Relaxed structures: P2/c ZnWO4(010) on Fmmm Cs2P3(001)

2 cells of ZnWO4(010) on 1 of Cs2P3(001), with [101] along [110]; the film is strained by +1.8% and +0.8% in the plane and −1.2% along its normal. The learned potential PET-MAD placed the film on the substrate, for up to three pairs of terminations. DFT then relaxed up to 6 Å on each side of the interface, with the rest of the substrate held and the rest of the film rigid, and the same atoms of each slab alone.

The interface (12 Cs, 64 O, 18 P, 16 W and 16 Zn atoms), relaxed in r2SCAN+rVV10:
126
Lattice="6.8602 0 0 0.3927 6.849 0 0 0 60.48" pbc="T T F"
Cs 0.197 3.427 7.378
P 3.626 3.428 8.761
P 4.896 2.092 9.837
P 2.348 4.761 9.839
Cs 1.565 1.411 10.921
Cs 5.687 5.439 10.919
P 4.916 2.095 11.979
P 2.33 4.751 11.982
P 3.627 3.425 13.071
Cs 3.43 0 14.657
Cs 0.196 3.425 14.657
P 0 0 16.242
P 5.589 1.346 17.328
P 1.664 5.503 17.328
Cs 2.088 1.972 18.399
Cs 5.165 4.877 18.399
P 5.589 1.346 19.471
P 1.664 5.503 19.471
P 0 0 20.557
Cs 3.43 0 22.142
Cs 0.196 3.425 22.142
P 3.627 3.425 23.728
P 4.935 2.1 24.831
P 2.304 4.732 24.833
Cs 1.566 1.395 25.965
Cs 5.669 5.434 25.966
P 4.904 2.088 26.977
P 2.332 4.737 26.979
P 3.615 3.408 28.067
Cs 7.028 3.474 29.7
O 1.993 5.178 31.835
O 1.347 1.249 31.915
O 5.384 1.699 31.945
O 4.718 4.629 31.88
Zn 3.441 1.52 32.517
W 3.292 4.958 32.947
W 6.814 1.4 32.997
Zn 6.306 4.763 32.953
O 3.022 3.121 33.467
O 0.316 3.22 33.484
O 6.752 6.507 33.517
O 3.868 6.707 33.479
O 4.966 4.818 34.643
O 1.245 1.36 34.687
O 5.306 1.565 34.672
O 2.1 5 34.669
W 1.686 3.172 35.13
W 5.271 6.648 35.165
Zn 5.108 3.204 35.914
Zn 1.835 6.603 35.938
O 3.497 0.116 36.242
O 3.058 2.812 36.215
O 0.312 3.567 36.205
O 6.648 6.273 36.251
O 1.202 1.119 37.582
O 5.349 1.849 37.583
O 4.829 4.543 37.582
O 2.115 5.274 37.583
Zn 3.276 1.488 37.91
Zn 6.902 4.912 37.91
W 6.707 1.484 38.694
W 3.473 4.909 38.694
O 3.038 3.096 39.124
O 0.277 3.298 39.123
O 6.664 6.52 39.124
O 3.904 6.723 39.123
O 1.222 1.383 40.318
O 5.324 1.585 40.32
O 4.849 4.807 40.318
O 2.09 5.01 40.32
W 1.657 3.197 40.748
W 5.284 6.622 40.748
Zn 5.089 3.198 41.533
Zn 1.855 6.623 41.533
O 3.534 0.139 41.857
O 3.015 2.829 41.858
O 0.3 3.563 41.857
O 6.641 6.254 41.858
O 1.202 1.119 43.203
O 5.349 1.849 43.204
O 4.829 4.543 43.203
O 2.115 5.274 43.204
Zn 3.276 1.488 43.531
Zn 6.902 4.912 43.531
W 6.707 1.484 44.314
W 3.473 4.909 44.314
O 3.038 3.096 44.744
O 0.277 3.298 44.743
O 6.664 6.52 44.744
O 3.904 6.723 44.743
O 1.222 1.383 45.938
O 5.324 1.585 45.94
O 4.849 4.807 45.938
O 2.09 5.01 45.94
W 1.657 3.197 46.368
W 5.284 6.622 46.368
Zn 5.089 3.198 47.153
Zn 1.855 6.623 47.153
O 3.534 0.139 47.477
O 3.015 2.829 47.478
O 0.3 3.563 47.477
O 6.641 6.254 47.478
O 1.215 1.113 48.814
O 5.336 1.858 48.816
O 4.841 4.538 48.814
O 2.102 5.283 48.816
Zn 3.276 1.489 49.169
Zn 6.903 4.913 49.169
W 6.707 1.486 49.902
W 3.473 4.911 49.902
O 3.04 3.113 50.357
O 0.274 3.285 50.356
O 6.667 6.538 50.357
O 3.9 6.71 50.356
O 1.256 1.4 51.543
O 5.289 1.574 51.543
O 4.882 4.825 51.543
O 2.055 4.999 51.543
W 1.655 3.202 52.053
W 5.282 6.626 52.053
Zn 5.087 3.2 52.536
Zn 1.853 6.624 52.536
O 3.094 2.986 53.08
O 0.216 3.412 53.081
O 6.721 6.411 53.08
O 3.843 6.836 53.081

The strained slab of P2/c ZnWO4(010) alone (64 O, 16 W and 16 Zn atoms), relaxed in r2SCAN+rVV10:
96
Lattice="6.8602 0 0 0.3927 6.849 0 0 0 34.56" pbc="T T F"
O 1.258 1.264 6.721
O 5.26 1.7 6.722
O 4.885 4.688 6.721
O 2.027 5.125 6.721
Zn 3.259 1.482 7.268
Zn 6.887 4.907 7.268
W 6.689 1.482 7.757
W 3.456 4.906 7.757
O 3.055 3.106 8.265
O 0.228 3.282 8.265
O 6.681 6.531 8.265
O 3.855 6.707 8.265
O 1.212 1.394 9.448
O 5.304 1.57 9.447
O 4.838 4.818 9.448
O 2.07 4.995 9.447
W 1.64 3.195 9.901
W 5.267 6.619 9.9
Zn 5.071 3.194 10.645
Zn 1.837 6.618 10.645
O 3.504 0.136 10.989
O 3.01 2.828 10.989
O 0.271 3.56 10.989
O 6.636 6.252 10.989
O 1.183 1.116 12.332
O 5.33 1.846 12.333
O 4.809 4.541 12.332
O 2.096 5.271 12.333
Zn 3.256 1.485 12.66
Zn 6.883 4.909 12.66
W 6.687 1.482 13.443
W 3.453 4.906 13.443
O 3.018 3.093 13.873
O 0.258 3.295 13.873
O 6.645 6.517 13.873
O 3.884 6.72 13.873
O 1.203 1.38 15.067
O 5.304 1.582 15.069
O 4.829 4.804 15.067
O 2.071 5.007 15.069
W 1.638 3.194 15.497
W 5.264 6.619 15.497
Zn 5.069 3.195 16.282
Zn 1.836 6.62 16.282
O 3.515 0.136 16.606
O 2.995 2.826 16.607
O 0.281 3.56 16.606
O 6.622 6.251 16.607
O 1.183 1.116 17.952
O 5.33 1.846 17.953
O 4.809 4.541 17.952
O 2.096 5.271 17.953
Zn 3.256 1.485 18.28
Zn 6.883 4.909 18.28
W 6.687 1.482 19.063
W 3.453 4.906 19.063
O 3.018 3.093 19.493
O 0.258 3.295 19.493
O 6.645 6.517 19.493
O 3.884 6.72 19.493
O 1.203 1.38 20.687
O 5.304 1.582 20.689
O 4.829 4.804 20.687
O 2.071 5.007 20.689
W 1.638 3.194 21.117
W 5.264 6.619 21.117
Zn 5.069 3.195 21.902
Zn 1.836 6.62 21.902
O 3.515 0.136 22.227
O 2.995 2.826 22.227
O 0.281 3.56 22.227
O 6.622 6.251 22.227
O 1.196 1.11 23.563
O 5.316 1.855 23.566
O 4.822 4.535 23.563
O 2.083 5.28 23.566
Zn 3.257 1.486 23.919
Zn 6.884 4.911 23.919
W 6.688 1.484 24.652
W 3.454 4.908 24.652
O 3.021 3.11 25.106
O 0.254 3.283 25.105
O 6.647 6.535 25.106
O 3.881 6.707 25.105
O 1.236 1.398 26.292
O 5.269 1.571 26.293
O 4.863 4.822 26.292
O 2.035 4.996 26.293
W 1.636 3.199 26.802
W 5.262 6.623 26.802
Zn 5.067 3.197 27.285
Zn 1.834 6.621 27.285
O 3.075 2.984 27.829
O 0.197 3.409 27.83
O 6.701 6.408 27.829
O 3.823 6.833 27.83
